Relaxed structures from a DFT study of interstitial H in amorphous Ga2O3

They can include metastable forms and reference structures, such as a clean host or a free molecule. Learned potentials proposed many of the starting structures, and made any amorphous part.

A periodic cell (72 Ga, 1 H and 108 O atoms, charge +1), relaxed in r2SCAN:
181
Lattice="12.9124 0 0 0 12.9124 0 0 0 12.9124" pbc="T T T"
O 8.375 10.108 0.04
Ga 4.457 5.107 0.087
Ga 10.09 6.658 0.112
O 4.241 6.968 0.315
O 4.374 3.213 0.406
H 7.948 9.347 0.459
Ga 7.807 1.968 0.664
Ga 0.305 3.36 0.668
O 0.515 8.766 0.846
Ga 8.22 11.782 0.813
O 0.888 1.667 0.93
O 11.345 3.508 0.866
O 7.082 0.281 1.141
O 9.199 5.279 1.149
O 2.779 10.98 1.128
Ga 0.974 10.515 1.253
Ga 7.399 5.093 1.355
Ga 0.352 6.546 1.428
Ga 10.837 0.418 1.509
O 11.402 6.363 1.484
Ga 4.262 9.867 1.634
O 0.283 12.22 1.565
O 9.352 1.58 1.696
O 6.923 3.311 1.704
O 1.01 4.725 1.704
O 9.902 11.726 1.747
Ga 3.622 12.589 1.71
Ga 5.078 3.161 2.137
O 4.408 5.091 2.071
Ga 10.68 4.659 2.215
Ga 4.844 7.142 2.18
O 5.831 8.89 2.183
O 4.858 1.234 2.319
O 4.994 11.492 2.347
O 6.781 6.442 2.417
O 3.301 8.388 2.36
Ga 0.758 0.846 2.669
Ga 6.31 12.899 2.832
O 11.755 1.033 2.947
O 7.605 11.401 2.955
O 2.563 0.271 3.055
O 0.49 7.194 3.191
O 1.086 10.138 3.213
O 9.55 3.692 3.45
Ga 1.839 8.479 3.441
Ga 9.463 10.965 3.391
Ga 8.996 1.942 3.495
Ga 0.778 4.286 3.504
Ga 6.834 9.737 3.471
O 1.19 2.519 3.705
O 11.942 4.911 3.665
O 7.285 1.364 3.83
O 4.303 3.179 3.844
O 8.674 9.341 3.842
Ga 3.866 1.327 4.024
Ga 3.893 4.999 4.12
O 4.707 6.706 4.059
Ga 11.731 6.813 4.14
Ga 6.516 6.401 4.247
O 9.78 6.454 4.316
O 2.064 5.221 4.468
O 10.877 11.33 4.522
O 5.342 0.055 4.629
Ga 1.506 11.308 4.579
O 0.571 12.882 4.564
Ga 11.589 0.274 4.705
O 11.104 8.517 4.75
O 9.815 0.918 4.813
O 7.229 4.801 4.776
Ga 9.08 4.816 4.795
Ga 9.201 8.064 5.139
O 5.918 10.025 5.062
O 2.156 8.06 5.246
O 3.134 10.624 5.155
O 7.255 7.692 5.299
Ga 1.239 1.739 5.42
Ga 4.744 11.418 5.412
O 2.974 0.987 5.599
Ga 6.683 1.192 5.602
Ga 11.656 10.013 5.624
O 12.288 1.805 5.721
Ga 1.457 6.457 5.773
O 4.753 4.926 5.894
O 12.517 6.38 5.868
O 0.465 10.551 5.956
O 7.894 2.652 6.173
Ga 6.279 3.85 6.164
O 5.346 2.208 6.448
O 9.923 4.576 6.418
Ga 6.254 8.744 6.49
Ga 9.448 0.609 6.59
Ga 2.874 9.208 6.573
O 7.735 12.858 6.558
O 1.873 2.856 6.791
O 10.946 12.486 6.944
Ga 11.48 5.367 6.993
O 9.34 8.112 7.028
O 4.491 8.502 7.133
Ga 3.556 1.97 7.177
O 5.101 11.805 7.209
O 2.154 5.661 7.264
Ga 11.887 2.344 7.365
O 7.431 9.948 7.399
Ga 3.941 5.296 7.455
O 11.707 9.52 7.494
Ga 8.734 3.642 7.557
O 7.141 4.675 7.602
O 10.013 2.054 7.721
O 12.468 4.033 7.712
Ga 6.891 11.662 7.665
O 1.398 8.384 7.803
Ga 0.639 10.137 7.798
O 2.495 10.633 7.782
Ga 1.406 4.126 8.097
Ga 10.832 8.091 8.134
O 6.689 7.64 8.24
O 3.846 3.635 8.305
O 3.207 0.596 8.397
O 11.071 6.29 8.506
Ga 8.205 8.656 8.604
Ga 3.825 11.562 8.618
Ga 11.729 12.654 8.587
O 12.594 1.391 8.748
O 4.708 6.195 8.824
Ga 6.525 5.729 8.953
Ga 4.885 8.161 9.056
O 12.91 11.344 9.117
O 9.335 3.987 9.299
O 5.053 10.075 9.388
O 7.144 12.092 9.398
Ga 1.598 7.705 9.496
Ga 9.847 2.024 9.671
O 1.603 3.25 9.664
O 1.14 5.967 9.687
O 9.771 8.049 9.675
O 10.365 0.163 9.773
Ga 9.771 5.81 9.847
O 8.021 1.75 9.898
Ga 2.626 0.82 10.134
Ga 4.114 3.76 10.123
O 7.913 6.055 10.144
O 5.975 4.162 10.172
O 3.249 8.14 10.213
O 7.998 9.562 10.276
Ga 0.126 2.431 10.434
Ga 6.513 10.565 10.381
O 3.291 11.961 10.397
O 0.314 8.768 10.501
O 3.936 2.013 10.729
O 11.172 2.634 10.825
Ga 12.659 10.529 10.766
Ga 7.255 0.279 10.908
Ga 7.337 3.197 10.878
O 5.766 7.777 10.883
O 1.033 0.918 11.099
O 10.791 10.583 11.11
Ga 1.483 5.174 11.272
O 3.366 4.91 11.421
Ga 9.495 9.075 11.418
Ga 10.341 12.335 11.447
O 10.438 5.456 11.546
Ga 7.098 6.788 11.661
O 6.033 11.815 11.655
O 0.431 3.776 11.832
Ga 4.198 8.12 11.814
Ga 4.186 11.478 11.922
O 6.491 1.761 11.955
O 8.67 12.69 12.063
O 8.639 3.131 12.245
Ga 10.428 3.708 12.169
Ga 12.796 8.097 12.178
O 0.633 11.214 12.172
O 10.967 8.151 12.266
Ga 4.67 1.707 12.374
O 8.531 7.6 12.437
O 0.811 6.503 12.504
O 4.461 9.769 12.591
Ga 0.417 0.107 12.725
O 11.416 0.347 12.653
O 6.411 5.378 12.688
O 3.819 0.17 12.846

A periodic cell (72 Ga, 1 H and 108 O atoms, charge +1), relaxed in HSE06:
181
Lattice="12.9124 0 0 0 12.9124 0 0 0 12.9124" pbc="T T T"
O 8.396 10.103 0.037
Ga 4.453 5.117 0.079
Ga 10.087 6.658 0.099
O 4.248 6.979 0.306
O 4.387 3.216 0.393
H 7.979 9.336 0.443
Ga 7.812 1.97 0.683
Ga 0.284 3.365 0.665
Ga 8.232 11.774 0.812
O 0.86 1.675 0.922
O 11.328 3.523 0.861
O 0.495 8.801 0.852
O 7.106 0.277 1.14
O 9.186 5.294 1.149
O 2.776 10.981 1.187
Ga 7.389 5.104 1.349
Ga 0.974 10.527 1.268
Ga 0.331 6.518 1.438
Ga 10.836 0.41 1.508
O 11.386 6.364 1.478
O 0.287 12.227 1.562
O 9.358 1.576 1.707
O 6.923 3.322 1.698
O 0.986 4.71 1.719
Ga 4.252 9.866 1.651
Ga 3.635 12.588 1.71
O 9.906 11.72 1.753
O 4.403 5.094 2.049
Ga 5.078 3.172 2.124
Ga 10.664 4.67 2.21
Ga 4.833 7.134 2.177
O 5.815 8.89 2.203
O 4.894 1.245 2.315
O 6.766 6.441 2.419
O 3.297 8.378 2.369
O 5.002 11.497 2.352
Ga 0.763 0.851 2.657
Ga 6.323 12.901 2.827
O 11.755 1.02 2.942
O 7.614 11.394 2.943
O 2.582 0.357 3.004
O 0.477 7.19 3.186
O 1.078 10.121 3.229
O 9.54 3.697 3.449
Ga 1.831 8.465 3.44
Ga 9.466 10.953 3.388
Ga 9.015 1.938 3.507
Ga 0.757 4.286 3.517
Ga 6.827 9.747 3.47
O 1.146 2.522 3.724
O 11.927 4.924 3.66
O 7.31 1.347 3.833
O 4.297 3.188 3.825
O 8.666 9.345 3.846
Ga 3.885 1.336 4.009
Ga 3.881 4.991 4.132
O 4.699 6.682 4.053
Ga 11.725 6.821 4.148
Ga 6.508 6.41 4.244
O 9.775 6.462 4.327
O 2.052 5.218 4.472
O 10.865 11.328 4.535
O 0.593 12.859 4.525
O 5.351 0.06 4.625
Ga 1.488 11.271 4.6
Ga 11.602 0.256 4.68
O 9.838 0.925 4.827
O 7.224 4.823 4.789
Ga 9.071 4.822 4.789
O 11.095 8.522 4.762
Ga 9.19 8.068 5.138
O 5.916 10.041 5.059
O 3.131 10.628 5.165
O 7.241 7.704 5.296
O 2.145 8.058 5.255
Ga 1.252 1.702 5.408
Ga 4.739 11.43 5.407
O 2.992 0.978 5.579
Ga 6.694 1.198 5.596
Ga 11.636 10.013 5.65
O 12.314 1.711 5.757
Ga 1.453 6.453 5.781
O 4.739 4.915 5.904
O 12.514 6.379 5.866
O 0.442 10.561 5.976
O 7.882 2.667 6.161
Ga 6.276 3.855 6.167
O 5.348 2.208 6.437
O 9.918 4.571 6.403
Ga 6.25 8.761 6.486
Ga 9.463 0.575 6.592
Ga 2.876 9.206 6.583
O 7.739 12.868 6.559
O 1.888 2.814 6.781
Ga 11.473 5.359 6.979
O 9.335 8.139 7.024
O 10.92 12.435 6.985
O 4.497 8.513 7.136
Ga 3.57 1.948 7.168
O 5.102 11.81 7.203
O 2.143 5.637 7.266
Ga 11.874 2.326 7.36
O 7.417 9.955 7.402
Ga 8.735 3.637 7.541
Ga 3.931 5.282 7.468
O 11.716 9.494 7.504
O 12.475 4.014 7.641
O 7.136 4.66 7.612
O 10.008 2.035 7.71
Ga 6.889 11.672 7.657
O 1.42 8.403 7.823
Ga 0.64 10.139 7.807
O 2.496 10.644 7.777
Ga 1.405 4.081 8.05
Ga 10.821 8.078 8.131
O 6.694 7.642 8.246
O 3.831 3.624 8.313
O 3.216 0.594 8.403
O 11.053 6.279 8.484
Ga 8.205 8.66 8.594
Ga 3.833 11.559 8.611
Ga 11.723 12.653 8.604
O 12.573 1.398 8.759
O 4.719 6.195 8.813
Ga 6.525 5.722 8.951
Ga 4.902 8.164 9.056
O 12.906 11.342 9.12
O 9.367 3.983 9.264
O 5.07 10.081 9.381
O 7.147 12.108 9.387
Ga 1.615 7.744 9.525
Ga 9.85 2.032 9.666
O 1.562 3.314 9.663
O 1.118 6.036 9.726
O 9.763 8.028 9.666
O 10.368 0.173 9.788
Ga 9.768 5.797 9.837
O 8.03 1.759 9.915
Ga 2.634 0.797 10.141
Ga 4.103 3.756 10.129
O 7.909 6.031 10.144
O 5.964 4.148 10.18
O 3.281 8.151 10.215
O 8.031 9.582 10.254
Ga 0.123 2.446 10.438
Ga 6.54 10.569 10.353
O 3.316 11.957 10.393
O 0.346 8.798 10.539
O 3.911 2.015 10.74
O 11.166 2.639 10.831
Ga 12.677 10.544 10.779
Ga 7.272 0.274 10.909
Ga 7.309 3.176 10.898
O 5.787 7.8 10.887
O 1.04 0.936 11.092
O 10.81 10.586 11.115
Ga 1.471 5.184 11.264
O 3.355 4.906 11.422
Ga 9.511 9.071 11.405
Ga 10.345 12.33 11.45
O 10.416 5.448 11.54
O 6.061 11.797 11.642
Ga 7.107 6.789 11.652
O 0.428 3.786 11.838
Ga 4.222 8.139 11.816
Ga 4.225 11.479 11.908
O 6.482 1.74 11.952
O 8.677 12.677 12.062
Ga 10.41 3.706 12.167
O 10.974 8.139 12.249
Ga 12.805 8.103 12.197
O 0.652 11.245 12.168
O 8.622 3.128 12.253
Ga 4.665 1.705 12.374
O 8.536 7.606 12.422
O 0.808 6.51 12.533
O 4.436 9.784 12.607
Ga 0.414 0.119 12.723
O 11.414 0.337 12.657
O 6.408 5.393 12.684
O 3.846 0.151 12.846

A periodic cell (72 Ga and 108 O atoms), relaxed in r2SCAN:
180
Lattice="12.9124 0 0 0 12.9124 0 0 0 12.9124" pbc="T T T"
Ga 10.244 6.536 0.034
O 4.153 6.918 0.202
O 4.476 3.144 0.29
Ga 7.78 1.914 0.655
Ga 0.319 3.306 0.7
O 0.423 8.819 0.77
O 11.36 3.384 0.939
O 0.95 1.623 0.97
O 7.413 10.21 0.974
Ga 8.212 11.85 0.984
O 9.239 5.153 1.086
O 7.004 0.313 1.192
Ga 0.92 10.519 1.257
O 2.736 10.939 1.293
Ga 7.431 5.057 1.367
O 11.479 6.263 1.4
Ga 0.43 6.431 1.365
Ga 10.896 0.303 1.565
O 0.186 12.205 1.593
O 9.335 1.432 1.712
O 6.92 3.284 1.676
O 1.071 4.644 1.724
Ga 4.134 9.798 1.713
O 9.942 11.603 1.733
Ga 3.672 12.54 1.721
O 4.467 5.071 1.868
Ga 5.046 3.203 2.075
Ga 4.728 7.019 2.108
Ga 10.661 4.605 2.242
O 5.602 8.755 2.206
O 4.776 1.258 2.312
O 3.144 8.249 2.262
O 6.821 6.432 2.39
O 5.041 11.444 2.429
Ga 0.737 0.81 2.726
Ga 6.311 0.093 2.917
O 11.739 0.994 3.022
Ga 6.854 9.905 2.963
O 2.546 0.182 3.082
O 0.507 7.103 3.112
O 0.989 10.098 3.208
O 7.705 11.643 3.196
Ga 1.76 8.44 3.405
Ga 9.468 10.941 3.436
Ga 8.999 1.876 3.492
O 9.538 3.622 3.464
Ga 0.8 4.263 3.53
O 11.964 4.847 3.645
O 8.619 9.302 3.636
O 1.212 2.493 3.725
O 4.256 3.241 3.801
O 7.242 1.504 3.885
Ga 3.786 1.379 4.003
O 9.781 6.312 4.007
O 4.671 6.585 3.998
Ga 11.759 6.742 4.049
Ga 6.505 6.429 4.19
Ga 3.847 4.963 4.349
O 11.126 8.503 4.368
Ga 1.514 11.318 4.508
O 10.885 11.287 4.548
O 5.293 0.174 4.621
O 2.017 5.204 4.572
O 0.559 12.884 4.648
Ga 11.569 0.244 4.821
O 7.188 4.822 4.778
Ga 9.043 4.781 4.78
Ga 9.237 7.943 4.799
O 6 10.099 4.771
O 9.781 0.889 4.852
O 3.173 10.643 5.012
O 2.17 8.055 5.201
Ga 4.809 11.425 5.229
O 7.314 7.633 5.31
Ga 11.719 9.854 5.445
Ga 1.187 1.788 5.48
O 2.939 1.121 5.611
Ga 6.624 1.287 5.65
O 12.248 1.866 5.745
O 12.483 6.447 5.837
Ga 1.415 6.516 5.848
O 0.499 10.447 5.851
O 4.722 4.985 6.027
Ga 6.384 8.966 6.194
O 7.813 2.74 6.264
Ga 6.283 3.967 6.252
O 9.897 4.529 6.407
Ga 2.929 9.277 6.429
O 5.302 2.319 6.488
O 9.812 7.375 6.51
O 7.67 0.055 6.623
Ga 9.417 0.594 6.628
O 1.777 2.932 6.868
O 4.632 8.624 6.913
O 10.978 12.541 6.916
Ga 11.186 5.738 6.994
O 5.089 11.861 7.054
Ga 3.51 2.061 7.204
O 7.529 9.997 7.243
Ga 11.803 2.553 7.335
O 2.175 5.722 7.317
O 11.669 9.411 7.303
Ga 8.7 3.671 7.59
O 7.212 4.908 7.62
Ga 3.952 5.341 7.628
O 2.469 10.662 7.637
Ga 6.822 11.666 7.63
O 9.981 2.052 7.743
O 12.291 4.288 7.67
Ga 0.601 10.064 7.693
O 1.485 8.372 7.756
Ga 10.443 8.219 7.98
Ga 1.226 4.277 8.075
O 3.183 0.624 8.367
O 3.84 3.657 8.378
Ga 3.819 11.552 8.513
Ga 11.812 12.702 8.539
O 12.546 1.513 8.687
O 4.891 6.398 8.749
O 10.792 6.435 8.704
O 6.741 8.093 8.769
Ga 4.887 8.495 8.83
Ga 6.735 6.175 8.852
O 0.019 11.308 9.028
Ga 7.794 9.645 9.223
O 5.036 10.288 9.241
O 7.6 11.639 9.273
O 9.142 3.8 9.397
O 9.551 8.925 9.353
Ga 1.744 7.763 9.467
Ga 9.85 1.84 9.676
O 1.44 3.482 9.684
O 1.139 6.097 9.724
O 10.495 0.036 9.825
O 8.053 1.402 9.861
Ga 9.743 5.505 9.92
Ga 2.593 0.763 10.112
O 3.458 8.165 10.149
Ga 4.266 3.643 10.156
O 6.067 3.996 10.219
O 8.018 6.182 10.193
O 3.189 11.915 10.323
Ga 0.074 2.458 10.417
O 0.632 8.892 10.529
O 3.886 1.929 10.743
O 11.132 2.564 10.82
Ga 7.338 2.876 10.792
Ga 12.893 10.608 10.76
Ga 7.389 12.73 10.819
O 0.99 0.943 11.043
O 8.17 9.852 11.114
Ga 1.526 5.05 11.157
O 3.425 4.852 11.322
Ga 9.822 8.982 11.264
O 11.068 10.521 11.302
O 6.118 8.185 11.531
Ga 10.428 12.226 11.525
O 10.457 5.227 11.572
O 6.099 11.609 11.618
Ga 4.258 11.461 11.713
Ga 7.319 6.82 11.812
O 11.188 7.832 11.832
Ga 4.268 8.134 11.803
O 6.522 1.493 11.87
O 0.408 3.747 11.878
Ga 0.076 8.038 12.079
O 8.73 12.478 12.139
O 8.633 2.928 12.206
Ga 6.687 9.882 12.231
O 0.821 11.323 12.181
Ga 4.739 1.58 12.344
Ga 10.398 3.515 12.267
O 0.972 6.459 12.492
O 8.81 7.621 12.492
O 4.468 9.826 12.614
Ga 0.443 0.152 12.742
O 11.439 0.359 12.685
O 6.494 5.416 12.677
O 3.87 0.042 12.825
Ga 4.53 5.071 12.871

A periodic cell (72 Ga and 108 O atoms), relaxed in HSE06:
180
Lattice="12.9124 0 0 0 12.9124 0 0 0 12.9124" pbc="T T T"
Ga 10.248 6.536 0.017
O 4.653 3.12 0.225
O 4.175 6.905 0.177
Ga 0.273 3.31 0.698
O 0.386 8.867 0.771
Ga 7.923 2 0.863
O 11.32 3.41 0.923
O 0.896 1.627 0.967
O 7.45 10.232 0.994
Ga 8.232 11.89 1.002
O 7.055 0.408 1.15
O 9.225 5.162 1.084
Ga 0.893 10.54 1.284
Ga 7.42 5.12 1.363
O 11.46 6.262 1.395
Ga 0.406 6.395 1.384
O 2.695 10.971 1.459
Ga 10.994 0.21 1.606
O 0.123 12.218 1.615
O 1.031 4.62 1.748
Ga 4.075 9.777 1.684
O 9.96 11.576 1.74
Ga 3.698 12.55 1.728
O 9.422 1.4 1.809
O 6.967 3.351 1.752
O 4.495 5.049 1.803
Ga 5.076 3.218 2.049
Ga 4.717 7.011 2.077
Ga 10.642 4.62 2.244
O 5.559 8.785 2.192
O 4.833 1.292 2.297
O 3.115 8.217 2.251
O 6.792 6.476 2.388
O 5.091 11.477 2.393
Ga 0.749 0.832 2.737
Ga 6.334 0.132 2.889
Ga 6.811 9.959 2.925
O 2.575 0.316 3.016
O 11.756 0.985 3.068
O 0.482 7.094 3.112
O 7.723 11.68 3.145
O 0.937 10.063 3.233
Ga 1.741 8.42 3.398
Ga 9.465 10.927 3.433
O 9.543 3.627 3.481
Ga 9.078 1.863 3.58
Ga 0.77 4.268 3.557
O 11.94 4.867 3.651
O 8.58 9.327 3.654
O 1.175 2.507 3.755
O 4.244 3.264 3.77
O 7.302 1.489 3.897
Ga 3.816 1.415 3.984
O 9.759 6.328 3.996
O 4.643 6.55 3.963
Ga 11.737 6.756 4.059
Ga 6.472 6.44 4.184
Ga 3.821 4.952 4.378
O 11.102 8.51 4.372
Ga 1.486 11.259 4.528
O 5.311 0.204 4.597
O 1.994 5.207 4.592
O 10.872 11.28 4.563
O 0.604 12.854 4.624
O 5.992 10.153 4.742
Ga 11.602 0.211 4.839
Ga 9.026 4.801 4.772
O 7.175 4.852 4.784
Ga 9.207 7.955 4.789
O 9.825 0.872 4.922
O 3.173 10.651 4.99
O 2.154 8.06 5.207
Ga 4.793 11.469 5.206
O 7.276 7.65 5.296
Ga 1.219 1.755 5.478
Ga 11.699 9.845 5.459
O 2.975 1.121 5.593
Ga 6.652 1.289 5.652
O 12.296 1.779 5.79
O 12.472 6.463 5.843
Ga 1.406 6.524 5.87
O 0.474 10.439 5.867
O 4.707 4.977 6.037
Ga 6.373 9.011 6.144
O 7.808 2.76 6.253
Ga 6.285 3.977 6.253
O 9.888 4.54 6.388
Ga 2.936 9.288 6.419
O 5.317 2.323 6.479
O 9.775 7.394 6.492
O 7.67 0.056 6.654
Ga 9.436 0.524 6.677
O 1.81 2.899 6.857
O 4.642 8.649 6.888
Ga 11.197 5.706 6.985
O 5.076 11.903 7.022
O 10.992 12.485 6.965
Ga 3.539 2.046 7.196
O 7.507 10.006 7.231
Ga 11.793 2.519 7.331
O 2.16 5.706 7.333
O 11.683 9.389 7.305
Ga 8.709 3.668 7.575
O 12.304 4.255 7.602
O 7.213 4.904 7.626
Ga 3.945 5.331 7.645
O 2.459 10.687 7.596
Ga 6.783 11.661 7.638
O 9.988 2.023 7.727
Ga 0.604 10.061 7.702
O 1.517 8.393 7.78
Ga 1.23 4.226 8.026
Ga 10.454 8.199 7.953
O 3.185 0.627 8.373
O 3.835 3.648 8.389
Ga 3.796 11.584 8.48
Ga 11.834 12.693 8.573
O 12.53 1.522 8.709
O 4.918 6.415 8.699
O 10.799 6.426 8.674
Ga 6.756 6.225 8.799
O 6.741 8.132 8.822
Ga 4.897 8.539 8.804
O 0.045 11.299 9.048
Ga 7.834 9.657 9.207
O 5.023 10.335 9.167
O 9.234 3.813 9.335
O 9.578 8.919 9.324
O 7.574 11.623 9.276
Ga 1.781 7.803 9.494
Ga 9.876 1.847 9.667
O 1.381 3.541 9.677
O 10.52 0.038 9.842
O 1.142 6.174 9.792
O 8.116 1.391 9.857
Ga 9.741 5.504 9.894
Ga 2.553 0.735 10.111
O 3.516 8.169 10.128
Ga 4.242 3.613 10.172
O 8.013 6.187 10.157
O 6.042 3.91 10.28
O 3.191 11.912 10.313
Ga 0.06 2.484 10.432
O 0.695 8.924 10.581
O 3.721 1.963 10.8
Ga 7.256 2.725 10.819
Ga 0.026 10.626 10.792
Ga 7.341 12.681 10.831
O 11.118 2.564 10.853
O 0.945 0.94 11.025
O 8.25 9.845 11.092
Ga 1.528 5.069 11.164
Ga 9.892 8.981 11.227
O 3.422 4.844 11.326
O 11.109 10.525 11.299
Ga 10.414 12.214 11.524
O 6.359 1.26 11.588
O 10.397 5.215 11.567
O 6.137 8.23 11.606
O 6.084 11.464 11.633
Ga 4.246 11.411 11.704
Ga 7.341 6.839 11.778
O 11.22 7.809 11.807
Ga 4.274 8.149 11.808
O 0.424 3.756 11.888
Ga 0.101 8.042 12.099
O 8.714 12.419 12.127
O 8.562 2.858 12.248
Ga 6.824 9.858 12.24
O 0.851 11.358 12.213
Ga 4.701 1.526 12.302
Ga 10.333 3.511 12.265
O 0.975 6.466 12.54
O 8.833 7.628 12.464
O 4.223 9.802 12.623
Ga 0.418 0.173 12.733
O 11.421 0.333 12.697
O 6.523 5.452 12.659
Ga 4.576 5.064 12.826
O 3.863 12.904 12.825

A periodic cell (72 Ga, 1 H and 108 O atoms, charge +1), relaxed in r2SCAN:
181
Lattice="12.9124 0 0 0 12.9124 0 0 0 12.9124" pbc="T T T"
Ga 4.461 5.102 0.081
Ga 10.105 6.61 0.116
O 8.487 10.072 0.237
O 4.232 6.944 0.326
O 4.37 3.229 0.419
H 7.927 9.347 0.552
Ga 7.774 1.965 0.675
Ga 0.317 3.334 0.666
O 0.554 8.821 0.737
O 11.357 3.441 0.915
O 2.894 10.997 0.883
Ga 8.242 11.796 0.893
O 0.927 1.661 0.96
O 7.066 0.279 1.177
O 9.216 5.223 1.162
Ga 1.04 10.535 1.153
Ga 0.409 6.461 1.345
Ga 7.411 5.081 1.369
Ga 10.833 0.478 1.54
O 11.449 6.319 1.452
O 0.371 12.22 1.538
Ga 4.385 9.856 1.561
O 9.321 1.584 1.716
O 6.91 3.303 1.729
O 1.089 4.68 1.666
Ga 3.636 12.629 1.725
O 9.933 11.77 1.778
O 4.425 5.096 2.098
Ga 5.062 3.158 2.156
Ga 10.681 4.627 2.248
Ga 4.894 7.139 2.181
O 5.931 8.895 2.165
O 3.395 8.436 2.32
O 4.997 11.488 2.311
O 4.816 1.218 2.366
O 6.805 6.434 2.434
Ga 0.763 0.821 2.706
Ga 6.302 12.886 2.87
O 11.78 0.997 2.987
O 7.63 11.402 2.985
O 2.564 0.124 3.144
O 0.6 7.173 3.07
O 1.253 10.185 3.106
Ga 1.906 8.488 3.376
Ga 9.515 10.963 3.397
Ga 8.958 1.916 3.52
O 9.581 3.634 3.493
Ga 0.849 4.252 3.472
Ga 6.894 9.717 3.497
O 12.021 4.869 3.611
O 1.251 2.487 3.71
O 8.729 9.327 3.815
O 7.249 1.343 3.876
O 4.287 3.172 3.853
Ga 11.825 6.765 4.007
Ga 3.848 1.32 4.085
Ga 3.911 5.017 4.105
O 9.828 6.341 4.073
O 4.738 6.734 4.065
Ga 6.539 6.398 4.269
O 11.202 8.504 4.411
O 2.083 5.216 4.46
O 10.923 11.299 4.524
Ga 1.6 11.368 4.503
O 0.567 12.898 4.64
O 5.32 0.021 4.668
Ga 11.585 0.255 4.791
O 9.78 0.86 4.803
O 7.23 4.778 4.775
Ga 9.085 4.8 4.789
Ga 9.337 7.941 4.935
O 6.022 10.018 5.115
O 2.186 8.057 5.187
O 3.191 10.628 5.157
O 7.349 7.678 5.298
Ga 11.761 9.892 5.449
Ga 1.193 1.794 5.471
Ga 4.804 11.37 5.481
O 2.932 1.059 5.652
Ga 6.647 1.153 5.659
O 12.24 1.886 5.713
Ga 1.436 6.478 5.734
O 12.503 6.423 5.8
O 0.547 10.476 5.835
O 4.747 4.923 5.873
O 7.87 2.61 6.192
Ga 6.255 3.83 6.155
O 9.868 4.564 6.44
O 5.312 2.2 6.45
Ga 6.346 8.711 6.523
Ga 2.869 9.216 6.534
Ga 9.415 0.652 6.593
O 9.859 7.425 6.648
O 7.717 12.85 6.662
O 1.771 2.911 6.882
O 10.97 12.591 6.9
Ga 11.223 5.72 6.985
O 4.515 8.532 7.107
Ga 3.493 2.007 7.235
O 2.148 5.707 7.234
Ga 11.823 2.543 7.32
O 11.675 9.517 7.324
O 5.14 11.76 7.28
Ga 3.906 5.25 7.427
O 7.56 9.912 7.482
Ga 8.677 3.628 7.559
O 12.299 4.269 7.648
O 7.106 4.678 7.598
O 9.976 2.094 7.745
O 1.374 8.402 7.746
Ga 0.597 10.151 7.71
O 2.474 10.637 7.766
Ga 6.924 11.619 7.783
Ga 1.211 4.307 8.09
Ga 10.687 8.198 8.092
O 6.693 7.666 8.241
O 3.896 3.61 8.307
O 3.192 0.583 8.425
Ga 11.764 12.744 8.538
Ga 3.801 11.522 8.647
O 12.545 1.527 8.694
O 10.962 6.397 8.726
O 4.71 6.172 8.76
Ga 6.537 5.75 8.964
Ga 4.802 8.121 9.018
Ga 7.949 8.806 8.973
O 12.852 11.346 9.052
O 9.123 3.894 9.394
Ga 1.538 7.745 9.45
O 5.012 10.022 9.403
O 9.686 8.666 9.519
O 7.124 11.935 9.548
O 1.058 6.017 9.628
Ga 9.817 1.945 9.677
O 1.503 3.46 9.674
O 10.407 0.129 9.783
O 7.995 1.625 9.911
Ga 9.75 5.611 9.898
Ga 4.175 3.79 10.108
O 7.984 6.229 10.084
Ga 2.638 0.787 10.168
O 6.041 4.19 10.184
O 3.198 8.11 10.191
Ga 0.094 2.469 10.396
O 3.242 11.925 10.434
O 0.288 8.814 10.462
Ga 6.269 10.551 10.625
O 3.916 2.047 10.712
O 7.692 9.438 10.694
Ga 12.639 10.569 10.739
O 11.13 2.632 10.801
Ga 7.392 3.148 10.824
O 5.682 7.569 10.827
Ga 7.196 0.225 10.984
O 1.016 0.969 11.062
Ga 1.467 5.094 11.144
O 10.804 10.615 11.263
O 3.372 4.913 11.387
Ga 10.345 12.371 11.495
O 10.413 5.363 11.59
Ga 9.478 9.143 11.554
Ga 7.113 6.797 11.673
O 0.368 3.772 11.84
Ga 4.169 8.042 11.782
O 5.847 11.918 11.76
O 6.471 1.773 11.968
Ga 12.797 8.081 12.125
O 0.663 11.291 12.101
Ga 3.949 11.468 12.076
O 8.65 12.648 12.103
O 8.639 3.07 12.249
Ga 10.43 3.623 12.23
O 10.96 8.074 12.172
Ga 4.648 1.734 12.358
O 0.827 6.487 12.428
O 8.544 7.566 12.493
O 4.593 9.705 12.494
Ga 0.43 0.157 12.721
O 11.421 0.41 12.684
O 6.43 5.381 12.704
O 3.681 0.29 12.873
